Relaxed surfaces of Ba4Cs2Au21Ag2 (C2/m)

Miller indices refer to the conventional cell with roughly a = 9.9 Å, b = 5.7 Å, c = 24.6 Å, beta = 97.6°. A slab's termination, or an adsorbate's site, needn't be the most stable one. Unless it was free, the lattice is the bulk crystal's, which may come from another functional.

A (001) slab (2 Ag, 21 Au, 4 Ba and 2 Cs atoms), relaxed in r2SCAN+rVV10 with the first 21 atoms held:
29
Lattice="5.6911 0 0 2.8456 4.9665 0 0 0 39.1295" pbc="T T F"
Ba 5.691 3.287 12.612
Au 2.846 1.623 12.69
Au 2.846 4.949 12.686
Au 1.423 0.797 14.983
Au 4.269 0.797 14.983
Au 2.846 3.281 14.966
Ba 5.691 3.275 17.192
Au 2.846 1.622 17.289
Au 2.846 4.929 17.289
Ag 1.423 0.786 19.565
Ag 4.268 0.786 19.565
Au 2.846 3.269 19.565
Au 2.846 1.609 21.84
Au 2.846 4.916 21.84
Ba 5.691 3.263 21.937
Au 1.423 0.774 24.146
Au 4.268 0.774 24.146
Au 2.846 3.256 24.164
Au 2.846 1.588 26.443
Au 2.846 4.915 26.44
Ba 5.691 3.251 26.517
Cs 5.691 3.287 8.098
Au 1.423 0.803 10.384
Au 4.268 0.803 10.384
Au 2.846 3.286 10.396
Au 1.423 0.768 28.746
Au 4.268 0.768 28.746
Au 2.846 3.252 28.734
Cs 5.691 3.251 31.032
